Relaxed structures from a DFT study of WCl5 adsorbed on Ru(0001), with a full layer of H in fcc hollows

They can include metastable forms and reference structures, such as a clean host or a free molecule. Learned potentials proposed many of the starting structures, and made any amorphous part.

A slab (Cl5H16Ru64W, net moment 1.1 μB), relaxed in r2SCAN+rVV10 with the first 32 atoms held:
86
Lattice="10.788 0 0 -5.394 9.3427 0 0 0 28" pbc="T T F"
Ru 0 1.557 5
Ru 2.697 1.557 5
Ru 5.394 1.557 5
Ru 8.091 1.557 5
Ru -1.349 3.893 5
Ru 1.349 3.893 5
Ru 4.045 3.893 5
Ru 6.743 3.893 5
Ru -2.697 6.229 5
Ru 0 6.229 5
Ru 2.697 6.229 5
Ru 5.394 6.229 5
Ru -4.045 8.564 5
Ru -1.349 8.564 5
Ru 1.349 8.564 5
Ru 4.045 8.564 5
Ru 1.349 0.779 7.126
Ru 4.045 0.779 7.126
Ru 6.743 0.779 7.126
Ru 9.44 0.779 7.126
Ru 0 3.114 7.126
Ru 2.697 3.114 7.126
Ru 5.394 3.114 7.126
Ru 8.091 3.114 7.126
Ru -1.349 5.45 7.126
Ru 1.349 5.45 7.126
Ru 4.045 5.45 7.126
Ru 6.743 5.45 7.126
Ru -2.697 7.786 7.126
Ru 0 7.786 7.126
Ru 2.697 7.786 7.126
Ru 5.394 7.786 7.126
Ru 0.006 1.554 9.238
Ru 2.702 1.554 9.235
Ru 5.399 1.556 9.228
Ru 8.096 1.555 9.232
Ru -1.344 3.89 9.232
Ru 1.354 3.889 9.233
Ru 4.051 3.89 9.232
Ru 6.747 3.89 9.233
Ru -2.693 6.225 9.228
Ru 0.005 6.226 9.232
Ru 2.703 6.225 9.229
Ru 5.4 6.226 9.232
Ru -4.041 8.562 9.235
Ru -1.343 8.561 9.233
Ru 1.353 8.562 9.232
Ru 4.051 8.561 9.231
Ru 1.355 0.775 11.344
Ru 4.055 0.775 11.336
Ru 6.748 0.776 11.335
Ru 9.448 0.776 11.337
Ru 0.008 3.109 11.338
Ru 2.706 3.111 11.339
Ru 5.4 3.109 11.337
Ru 8.099 3.11 11.339
Ru -1.344 5.447 11.335
Ru 1.358 5.448 11.335
Ru 4.051 5.447 11.337
Ru 6.751 5.447 11.338
Ru -2.689 7.78 11.336
Ru 0.007 7.782 11.338
Ru 2.704 7.779 11.335
Ru 5.402 7.78 11.338
H 4.05 2.327 12.377
H 6.755 2.33 12.375
H 9.44 2.325 12.369
H 1.366 2.351 12.364
H -2.684 4.663 12.376
H 0.009 4.689 12.356
H 2.704 4.665 12.375
H 5.403 4.666 12.37
H -4.036 7.008 12.377
H -1.338 7 12.373
H 1.36 7.002 12.374
H 4.053 7.003 12.374
H -2.658 9.32 12.357
H 0.011 9.338 12.373
H 2.69 9.332 12.356
H 5.39 9.324 12.362
Cl 1.576 0.729 14.883
Cl -0.045 3.49 15.028
Cl 3.856 9.328 15.059
W -0.262 1.52 16.084
Cl 8.665 2.327 17.19
Cl 0.772 1.091 18.008

A slab (Cl5H16Ru64W, net moment 1.1 μB), relaxed in r2SCAN+rVV10 with the first 32 atoms held:
86
Lattice="10.788 0 0 -5.394 9.3427 0 0 0 28" pbc="T T F"
Ru 0 1.557 5
Ru 2.697 1.557 5
Ru 5.394 1.557 5
Ru 8.091 1.557 5
Ru -1.349 3.893 5
Ru 1.349 3.893 5
Ru 4.045 3.893 5
Ru 6.743 3.893 5
Ru -2.697 6.229 5
Ru 0 6.229 5
Ru 2.697 6.229 5
Ru 5.394 6.229 5
Ru -4.045 8.564 5
Ru -1.349 8.564 5
Ru 1.349 8.564 5
Ru 4.045 8.564 5
Ru 1.349 0.779 7.126
Ru 4.045 0.779 7.126
Ru 6.743 0.779 7.126
Ru 9.44 0.779 7.126
Ru 0 3.114 7.126
Ru 2.697 3.114 7.126
Ru 5.394 3.114 7.126
Ru 8.091 3.114 7.126
Ru -1.349 5.45 7.126
Ru 1.349 5.45 7.126
Ru 4.045 5.45 7.126
Ru 6.743 5.45 7.126
Ru -2.697 7.786 7.126
Ru 0 7.786 7.126
Ru 2.697 7.786 7.126
Ru 5.394 7.786 7.126
Ru 0.005 1.555 9.238
Ru 2.702 1.555 9.234
Ru 5.399 1.555 9.229
Ru 8.096 1.555 9.232
Ru -1.343 3.889 9.235
Ru 1.353 3.889 9.235
Ru 4.05 3.89 9.232
Ru 6.748 3.891 9.232
Ru -2.693 6.225 9.229
Ru 0.005 6.226 9.233
Ru 2.703 6.225 9.228
Ru 5.399 6.226 9.233
Ru -4.041 8.562 9.232
Ru -1.343 8.561 9.232
Ru 1.354 8.561 9.232
Ru 4.051 8.562 9.232
Ru 1.355 0.776 11.338
Ru 4.056 0.775 11.335
Ru 6.747 0.775 11.335
Ru 9.449 0.774 11.337
Ru 0.007 3.109 11.345
Ru 2.706 3.111 11.339
Ru 5.401 3.11 11.337
Ru 8.098 3.111 11.338
Ru -1.343 5.447 11.336
Ru 1.358 5.447 11.336
Ru 4.05 5.446 11.337
Ru 6.752 5.446 11.338
Ru -2.69 7.78 11.335
Ru 0.008 7.781 11.338
Ru 2.704 7.779 11.336
Ru 5.401 7.781 11.339
H 1.378 2.329 12.364
H 4.054 2.328 12.375
H 6.752 2.329 12.373
H 9.431 2.326 12.363
H -2.683 4.663 12.377
H 0.009 4.701 12.356
H 2.701 4.663 12.377
H 5.404 4.666 12.37
H -4.036 7.006 12.376
H -1.34 7.003 12.373
H 1.36 7.002 12.374
H 4.056 7.004 12.375
H -2.669 9.326 12.356
H 0.011 9.338 12.374
H 2.693 9.326 12.356
H 5.395 9.333 12.369
Cl 0.072 3.324 14.888
Cl 1.67 0.548 15.025
Cl 8.672 0.987 15.064
W -0.147 1.331 16.084
Cl 5.027 8.654 17.183
Cl -0.006 2.437 18.011

A slab (Cl5H16Ru64W, net moment 1.1 μB), relaxed in r2SCAN+rVV10 with the first 32 atoms held:
86
Lattice="10.788 0 0 -5.394 9.3427 0 0 0 28" pbc="T T F"
Ru 0 1.557 5
Ru 2.697 1.557 5
Ru 5.394 1.557 5
Ru 8.091 1.557 5
Ru -1.349 3.893 5
Ru 1.349 3.893 5
Ru 4.045 3.893 5
Ru 6.743 3.893 5
Ru -2.697 6.229 5
Ru 0 6.229 5
Ru 2.697 6.229 5
Ru 5.394 6.229 5
Ru -4.045 8.564 5
Ru -1.349 8.564 5
Ru 1.349 8.564 5
Ru 4.045 8.564 5
Ru 1.349 0.779 7.126
Ru 4.045 0.779 7.126
Ru 6.743 0.779 7.126
Ru 9.44 0.779 7.126
Ru 0 3.114 7.126
Ru 2.697 3.114 7.126
Ru 5.394 3.114 7.126
Ru 8.091 3.114 7.126
Ru -1.349 5.45 7.126
Ru 1.349 5.45 7.126
Ru 4.045 5.45 7.126
Ru 6.743 5.45 7.126
Ru -2.697 7.786 7.126
Ru 0 7.786 7.126
Ru 2.697 7.786 7.126
Ru 5.394 7.786 7.126
Ru 0.006 1.554 9.236
Ru 2.701 1.554 9.237
Ru 5.399 1.555 9.231
Ru 8.096 1.555 9.231
Ru -1.344 3.89 9.23
Ru 1.354 3.889 9.235
Ru 4.051 3.89 9.23
Ru 6.748 3.891 9.231
Ru -2.693 6.226 9.231
Ru 0.005 6.226 9.231
Ru 2.703 6.226 9.231
Ru 5.4 6.225 9.231
Ru -4.04 8.563 9.235
Ru -1.344 8.561 9.231
Ru 1.354 8.562 9.233
Ru 4.051 8.561 9.231
Ru 1.356 0.774 11.344
Ru 4.054 0.773 11.337
Ru 6.75 0.774 11.337
Ru 9.446 0.773 11.338
Ru 0.009 3.111 11.337
Ru 2.703 3.111 11.337
Ru 5.402 3.11 11.336
Ru 8.098 3.11 11.336
Ru -1.342 5.446 11.336
Ru 1.356 5.447 11.338
Ru 4.054 5.447 11.337
Ru 6.75 5.446 11.337
Ru -2.689 7.782 11.338
Ru 0.007 7.782 11.337
Ru 2.705 7.781 11.337
Ru 5.401 7.781 11.338
H 1.358 2.349 12.361
H 4.065 2.319 12.361
H 6.753 2.332 12.374
H 9.438 2.32 12.361
H -2.684 4.664 12.374
H 0.012 4.682 12.365
H 2.704 4.682 12.365
H 5.4 4.663 12.374
H -4.036 7.008 12.375
H -1.339 7 12.373
H 1.358 7.001 12.373
H 4.056 7 12.374
H -2.664 9.325 12.366
H 0.012 9.337 12.374
H 2.705 9.337 12.374
H 5.379 9.324 12.365
Cl 1.347 0.708 14.913
Cl -0.546 3.298 15.049
Cl 3.262 3.282 15.046
W 1.357 2.724 16.091
Cl 1.365 4.761 17.181
Cl 1.36 1.622 18.026

A slab (Cl5H16Ru64W, net moment 1 μB), relaxed in r2SCAN+rVV10 with the first 32 atoms held:
86
Lattice="10.788 0 0 -5.394 9.3427 0 0 0 28" pbc="T T F"
Ru 0 1.557 5
Ru 2.697 1.557 5
Ru 5.394 1.557 5
Ru 8.091 1.557 5
Ru -1.349 3.893 5
Ru 1.349 3.893 5
Ru 4.045 3.893 5
Ru 6.743 3.893 5
Ru -2.697 6.229 5
Ru 0 6.229 5
Ru 2.697 6.229 5
Ru 5.394 6.229 5
Ru -4.045 8.564 5
Ru -1.349 8.564 5
Ru 1.349 8.564 5
Ru 4.045 8.564 5
Ru 1.349 0.779 7.126
Ru 4.045 0.779 7.126
Ru 6.743 0.779 7.126
Ru 9.44 0.779 7.126
Ru 0 3.114 7.126
Ru 2.697 3.114 7.126
Ru 5.394 3.114 7.126
Ru 8.091 3.114 7.126
Ru -1.349 5.45 7.126
Ru 1.349 5.45 7.126
Ru 4.045 5.45 7.126
Ru 6.743 5.45 7.126
Ru -2.697 7.786 7.126
Ru 0 7.786 7.126
Ru 2.697 7.786 7.126
Ru 5.394 7.786 7.126
Ru 0.004 1.557 9.239
Ru 2.704 1.555 9.242
Ru 8.1 1.556 9.222
Ru -1.343 3.89 9.229
Ru 1.353 3.884 9.227
Ru 4.048 3.889 9.242
Ru 6.745 3.889 9.221
Ru 0.007 6.223 9.223
Ru 2.702 6.227 9.234
Ru 5.399 6.225 9.229
Ru -4.038 8.563 9.23
Ru -1.348 8.563 9.229
Ru 1.357 8.56 9.228
Ru 4.054 8.566 9.228
Ru 5.39 1.549 9.256
Ru -2.691 6.238 9.254
Ru 4.049 0.764 11.329
Ru 6.775 0.773 11.334
Ru 9.427 0.776 11.328
Ru -0.004 3.128 11.33
Ru 2.713 3.121 11.339
Ru 5.401 3.116 11.341
Ru 8.096 3.11 11.33
Ru -1.329 5.437 11.337
Ru 1.353 5.445 11.334
Ru 4.063 5.444 11.343
Ru 6.742 5.444 11.334
Ru -2.684 7.784 11.314
Ru -0.001 7.781 11.324
Ru 2.707 7.782 11.337
Ru 5.398 7.764 11.325
Ru 1.418 0.743 11.429
H 1.297 2.316 12.307
H 6.739 6.989 12.347
H 0.082 9.308 12.322
H 5.386 9.338 12.29
H -1.337 2.348 12.358
H 6.747 2.319 12.373
H 4.071 2.368 12.355
H -2.687 4.67 12.363
H 0.021 4.666 12.39
H 2.709 4.707 12.362
H 5.398 4.666 12.39
H -1.33 7.013 12.369
H 1.356 7 12.361
H 4.052 7.002 12.374
H 2.699 9.327 12.387
H 1.839 0.414 13.044
Cl 4.045 0.384 14.484
Cl -0.399 1.018 14.82
Cl 2.173 2.984 14.82
W 1.835 0.693 15.027
Cl -3.894 7.741 15.011
Cl 2.099 0.728 17.265

A slab (Cl5H16Ru64W, net moment 1.1 μB), relaxed in r2SCAN+rVV10 with the first 32 atoms held:
86
Lattice="10.788 0 0 -5.394 9.3427 0 0 0 28" pbc="T T F"
Ru 0 1.557 5
Ru 2.697 1.557 5
Ru 5.394 1.557 5
Ru 8.091 1.557 5
Ru -1.349 3.893 5
Ru 1.349 3.893 5
Ru 4.045 3.893 5
Ru 6.743 3.893 5
Ru -2.697 6.229 5
Ru 0 6.229 5
Ru 2.697 6.229 5
Ru 5.394 6.229 5
Ru -4.045 8.564 5
Ru -1.349 8.564 5
Ru 1.349 8.564 5
Ru 4.045 8.564 5
Ru 1.349 0.779 7.126
Ru 4.045 0.779 7.126
Ru 6.743 0.779 7.126
Ru 9.44 0.779 7.126
Ru 0 3.114 7.126
Ru 2.697 3.114 7.126
Ru 5.394 3.114 7.126
Ru 8.091 3.114 7.126
Ru -1.349 5.45 7.126
Ru 1.349 5.45 7.126
Ru 4.045 5.45 7.126
Ru 6.743 5.45 7.126
Ru -2.697 7.786 7.126
Ru 0 7.786 7.126
Ru 2.697 7.786 7.126
Ru 5.394 7.786 7.126
Ru 0.006 1.555 9.232
Ru 2.701 1.554 9.229
Ru 5.399 1.555 9.232
Ru 8.097 1.554 9.229
Ru -1.343 3.889 9.231
Ru 1.353 3.891 9.235
Ru 4.051 3.89 9.233
Ru 6.747 3.89 9.232
Ru -2.692 6.226 9.232
Ru 0.006 6.226 9.237
Ru 2.702 6.226 9.235
Ru 5.399 6.227 9.228
Ru -4.04 8.562 9.233
Ru -1.344 8.561 9.232
Ru 1.354 8.561 9.233
Ru 4.051 8.561 9.232
Ru 1.357 0.776 11.338
Ru 4.051 0.776 11.336
Ru 6.752 0.777 11.336
Ru 9.446 0.775 11.337
Ru 0.008 3.109 11.338
Ru 2.705 3.109 11.336
Ru 5.402 3.11 11.338
Ru 8.098 3.107 11.335
Ru -1.34 5.447 11.337
Ru 1.355 5.447 11.344
Ru 4.055 5.446 11.336
Ru 6.748 5.447 11.335
Ru -2.689 7.781 11.339
Ru 0.008 7.78 11.338
Ru 2.706 7.782 11.339
Ru 5.4 7.78 11.337
H 5.403 0.018 12.356
H -1.341 2.332 12.374
H 1.358 2.336 12.377
H 4.056 2.329 12.374
H 6.754 2.331 12.375
H 2.736 4.649 12.357
H -0.004 4.654 12.362
H 5.405 4.667 12.373
H 8.084 4.661 12.356
H -4.033 7.002 12.375
H -1.348 6.996 12.369
H 1.366 7.022 12.364
H 4.05 6.998 12.377
H -5.385 9.338 12.371
H -2.684 9.334 12.376
H 2.704 9.337 12.375
Cl 1.585 5.397 14.883
Cl -0.056 8.147 15.027
Cl -1.524 4.632 15.06
W -0.259 6.177 16.083
Cl -2.126 6.968 17.189
Cl 0.779 5.758 18.007

A slab (Cl5H16Ru64W, net moment 1 μB), relaxed in rev-vdW-DF2 with the first 32 atoms held:
86
Lattice="10.8452 0 0 -5.4226 9.3922 0 0 0 28.1484" pbc="T T F"
Ru 0 1.565 5.027
Ru 2.711 1.565 5.027
Ru 5.423 1.565 5.027
Ru 8.134 1.565 5.027
Ru -1.356 3.914 5.027
Ru 1.356 3.914 5.027
Ru 4.066 3.914 5.027
Ru 6.779 3.914 5.027
Ru -2.711 6.262 5.027
Ru 0 6.262 5.027
Ru 2.711 6.262 5.027
Ru 5.423 6.262 5.027
Ru -4.066 8.609 5.027
Ru -1.356 8.609 5.027
Ru 1.356 8.609 5.027
Ru 4.066 8.609 5.027
Ru 1.356 0.783 7.164
Ru 4.066 0.783 7.164
Ru 6.779 0.783 7.164
Ru 9.49 0.783 7.164
Ru 0 3.131 7.164
Ru 2.711 3.131 7.164
Ru 5.423 3.131 7.164
Ru 8.134 3.131 7.164
Ru -1.356 5.479 7.164
Ru 1.356 5.479 7.164
Ru 4.066 5.479 7.164
Ru 6.779 5.479 7.164
Ru -2.711 7.827 7.164
Ru 0 7.827 7.164
Ru 2.711 7.827 7.164
Ru 5.423 7.827 7.164
Ru 0.006 1.562 9.283
Ru 2.716 1.563 9.282
Ru 5.428 1.563 9.278
Ru 8.139 1.563 9.279
Ru -1.351 3.911 9.28
Ru 1.361 3.91 9.281
Ru 4.072 3.91 9.28
Ru 6.783 3.911 9.281
Ru -2.707 6.258 9.279
Ru 0.005 6.259 9.28
Ru 2.717 6.259 9.279
Ru 5.428 6.259 9.281
Ru -4.062 8.608 9.283
Ru -1.351 8.607 9.281
Ru 1.361 8.607 9.28
Ru 4.072 8.606 9.279
Ru 1.362 0.779 11.4
Ru 4.075 0.779 11.395
Ru 6.785 0.78 11.395
Ru 9.496 0.78 11.393
Ru 0.008 3.127 11.396
Ru 2.719 3.128 11.397
Ru 5.428 3.126 11.396
Ru 8.14 3.127 11.395
Ru -1.35 5.475 11.395
Ru 1.364 5.476 11.395
Ru 4.073 5.475 11.396
Ru 6.786 5.476 11.397
Ru -2.704 7.822 11.396
Ru 0.007 7.823 11.396
Ru 2.717 7.822 11.394
Ru 5.429 7.822 11.396
H 4.072 2.339 12.443
H 6.788 2.344 12.442
H 9.491 2.332 12.432
H 1.368 2.362 12.435
H -2.699 4.689 12.443
H 0.009 4.704 12.434
H 2.72 4.691 12.443
H 5.431 4.692 12.44
H -4.058 7.044 12.444
H -1.346 7.037 12.442
H 1.367 7.04 12.442
H 4.074 7.038 12.44
H -2.681 9.375 12.431
H 0.01 9.388 12.441
H 2.714 9.387 12.434
H 5.419 9.383 12.431
Cl 1.614 0.854 15.004
Cl -0.467 3.308 15.152
Cl 4.111 8.908 15.197
W -0.356 1.305 16.165
Cl 8.516 1.758 17.29
Cl 0.735 1.085 18.111

A slab (Cl5H16Ru64W, net moment 1.1 μB), relaxed in vdW-DF2 with the first 32 atoms held:
86
Lattice="11.1785 0 0 -5.5893 9.6809 0 0 0 29.0136" pbc="T T F"
Ru 0 1.613 5.181
Ru 2.795 1.613 5.181
Ru 5.589 1.613 5.181
Ru 8.384 1.613 5.181
Ru -1.398 4.034 5.181
Ru 1.398 4.034 5.181
Ru 4.191 4.034 5.181
Ru 6.987 4.034 5.181
Ru -2.795 6.455 5.181
Ru 0 6.455 5.181
Ru 2.795 6.455 5.181
Ru 5.589 6.455 5.181
Ru -4.191 8.874 5.181
Ru -1.398 8.874 5.181
Ru 1.398 8.874 5.181
Ru 4.191 8.874 5.181
Ru 1.398 0.807 7.384
Ru 4.191 0.807 7.384
Ru 6.987 0.807 7.384
Ru 9.782 0.807 7.384
Ru 0 3.227 7.384
Ru 2.795 3.227 7.384
Ru 5.589 3.227 7.384
Ru 8.384 3.227 7.384
Ru -1.398 5.647 7.384
Ru 1.398 5.647 7.384
Ru 4.191 5.647 7.384
Ru 6.987 5.647 7.384
Ru -2.795 8.068 7.384
Ru 0 8.068 7.384
Ru 2.795 8.068 7.384
Ru 5.589 8.068 7.384
Ru 0.006 1.61 9.568
Ru 2.8 1.611 9.567
Ru 5.595 1.611 9.564
Ru 8.389 1.611 9.565
Ru -1.393 4.031 9.565
Ru 1.403 4.031 9.566
Ru 4.198 4.031 9.566
Ru 6.992 4.031 9.567
Ru -2.79 6.451 9.564
Ru 0.005 6.451 9.566
Ru 2.801 6.451 9.564
Ru 5.595 6.451 9.566
Ru -4.186 8.872 9.568
Ru -1.392 8.871 9.567
Ru 1.403 8.872 9.566
Ru 4.198 8.87 9.565
Ru 1.403 0.803 11.748
Ru 4.199 0.804 11.747
Ru 6.992 0.805 11.746
Ru 9.788 0.805 11.743
Ru 0.007 3.223 11.744
Ru 2.802 3.224 11.748
Ru 5.595 3.222 11.748
Ru 8.39 3.223 11.748
Ru -1.393 5.645 11.746
Ru 1.405 5.645 11.746
Ru 4.197 5.644 11.748
Ru 6.994 5.645 11.748
Ru -2.788 8.063 11.747
Ru 0.006 8.064 11.748
Ru 2.801 8.062 11.745
Ru 5.596 8.063 11.747
H 1.406 2.431 12.758
H 4.195 2.415 12.772
H 6.995 2.418 12.771
H 9.783 2.412 12.765
H -2.787 4.835 12.771
H 2.799 4.837 12.771
H 5.595 4.838 12.767
H 0.006 4.85 12.757
H -4.186 7.261 12.772
H -1.391 7.256 12.77
H 1.405 7.258 12.77
H 4.197 7.259 12.77
H -2.773 9.668 12.759
H 0.007 9.678 12.77
H 2.792 9.675 12.759
H 5.587 9.671 12.757
Cl 1.64 0.873 15.545
Cl -0.152 3.637 15.63
Cl 4.078 9.6 15.66
W -0.332 1.604 16.677
Cl 8.871 2.335 17.755
Cl 0.681 1.251 18.691
